Relaxed crystal structures

Cu2HgCl4 (I-42m), relaxed in r2SCAN+rVV10:
{"group": "I-42m", "cell": {"a": 5.242, "c": 11.664}, "sites": [["Cu", "4d", 0, 0.5, 0.25], ["Hg", "2a", 0, 0, 0], ["Cl", "8i", 0.2292, 0.2292, 0.366]]}

Cu2WS4 (I-42m), relaxed in r2SCAN+rVV10:
{"group": "I-42m", "cell": {"a": 5.392, "c": 10.12}, "sites": [["W", "2a", 0, 0, 0], ["Cu", "4c", 0, 0.5, 0], ["S", "8i", 0.239, 0.239, 0.1274]]}

Cu2WSe4 (I-42m), relaxed in r2SCAN+rVV10:
{"group": "I-42m", "cell": {"a": 5.517, "c": 10.796}, "sites": [["W", "2a", 0, 0, 0], ["Cu", "4c", 0, 0.5, 0], ["Se", "8i", 0.2433, 0.2433, 0.1305]]}

CuScHfS4 (P3m1), relaxed in r2SCAN+rVV10:
{"group": "P3m1", "cell": {"a": 3.68, "c": 11.791}, "sites": [["Sc", "1a", 0, 0, 0], ["S", "1b", "1/3", "2/3", 0.1423], ["Cu", "1c", "2/3", "1/3", 0.2098], ["S", "1c", "2/3", "1/3", 0.4026], ["Hf", "1a", 0, 0, 0.5266], ["S", "1b", "1/3", "2/3", 0.6433], ["S", "1c", "2/3", "1/3", 0.8912]]}

Cu2HfS2Cl2 (P-3m1), relaxed in r2SCAN+rVV10:
{"group": "P-3m1", "cell": {"a": 3.669, "c": 11.953}, "sites": [["Hf", "1a", 0, 0, 0], ["S", "2d", "1/3", "2/3", 0.1197], ["Cu", "2d", "1/3", "2/3", 0.3042], ["Cl", "2d", "2/3", "1/3", 0.3758]]}

Y2CuTe3I (P3m1), relaxed in r2SCAN+rVV10:
{"group": "P3m1", "cell": {"a": 4.331, "c": 13.673}, "sites": [["Y", "1a", 0, 0, 0], ["Te", "1b", "1/3", "2/3", 0.1454], ["Cu", "1c", "2/3", "1/3", 0.1868], ["Te", "1c", "2/3", "1/3", 0.3831], ["Y", "1a", 0, 0, 0.5033], ["I", "1b", "1/3", "2/3", 0.6433], ["Te", "1c", "2/3", "1/3", 0.8797]]}

Y2CuSe3Br (P3m1), relaxed in r2SCAN+rVV10:
{"group": "P3m1", "cell": {"a": 4.085, "c": 12.517}, "sites": [["Y", "1a", 0, 0, 0], ["Se", "1b", "1/3", "2/3", 0.1475], ["Cu", "1c", "2/3", "1/3", 0.1941], ["Se", "1c", "2/3", "1/3", 0.3936], ["Y", "1a", 0, 0, 0.5089], ["Br", "1b", "1/3", "2/3", 0.6463], ["Se", "1c", "2/3", "1/3", 0.8842]]}

Lu2CuSe3Br (P3m1), relaxed in r2SCAN+rVV10:
{"group": "P3m1", "cell": {"a": 4.002, "c": 12.459}, "sites": [["Lu", "1a", 0, 0, 0], ["Se", "1b", "1/3", "2/3", 0.1444], ["Cu", "1c", "2/3", "1/3", 0.1959], ["Se", "1c", "2/3", "1/3", 0.3957], ["Lu", "1a", 0, 0, 0.5094], ["Br", "1b", "1/3", "2/3", 0.6457], ["Se", "1c", "2/3", "1/3", 0.8856]]}

CuZnPS4 (I-4), relaxed in r2SCAN+rVV10:
{"group": "I-4", "cell": {"a": 5.428, "c": 9.271}, "sites": [["P", "2a", 0, 0, 0], ["Cu", "2c", 0, 0.5, 0.25], ["Zn", "2d", 0, 0.5, 0.75], ["S", "8g", 0.2259, 0.2348, 0.1141]]}

Lu2CuSe3Cl (P3m1), relaxed in r2SCAN+rVV10:
{"group": "P3m1", "cell": {"a": 3.988, "c": 12.144}, "sites": [["Lu", "1a", 0, 0, 0], ["Se", "1b", "1/3", "2/3", 0.148], ["Cu", "1c", "2/3", "1/3", 0.2019], ["Se", "1c", "2/3", "1/3", 0.4064], ["Lu", "1a", 0, 0, 0.5249], ["Cl", "1b", "1/3", "2/3", 0.6453], ["Se", "1c", "2/3", "1/3", 0.8818]]}

Y2CuTe3Cl (P3m1), relaxed in r2SCAN+rVV10:
{"group": "P3m1", "cell": {"a": 4.302, "c": 12.779}, "sites": [["Y", "1a", 0, 0, 0], ["Te", "1b", "1/3", "2/3", 0.1544], ["Cu", "1c", "2/3", "1/3", 0.2021], ["Te", "1c", "2/3", "1/3", 0.4102], ["Y", "1a", 0, 0, 0.5431], ["Cl", "1b", "1/3", "2/3", 0.6435], ["Te", "1c", "2/3", "1/3", 0.869]]}

Y2CuTe3Cl (P3m1), relaxed in r2SCAN:
{"group": "P3m1", "cell": {"a": 4.321, "c": 13.028}, "sites": [["Y", "1a", 0, 0, 0], ["Te", "1b", "1/3", "2/3", 0.1531], ["Cu", "1c", "2/3", "1/3", 0.2], ["Te", "1c", "2/3", "1/3", 0.4068], ["Y", "1a", 0, 0, 0.5365], ["Cl", "1b", "1/3", "2/3", 0.6372], ["Te", "1c", "2/3", "1/3", 0.8723]]}

Lu2CuSe3Cl (R3m), relaxed in r2SCAN+rVV10:
{"group": "R3m", "cell": {"a": 3.997, "c": 36.227}, "sites": [["Lu", "3a", 0, 0, 0], ["Lu", "3a", 0, 0, 0.1757], ["Cu", "3a", 0, 0, 0.4008], ["Se", "3a", 0, 0, 0.716], ["Se", "3a", 0, 0, 0.4692], ["Se", "3a", 0, 0, 0.2937], ["Cl", "3a", 0, 0, 0.882]]}
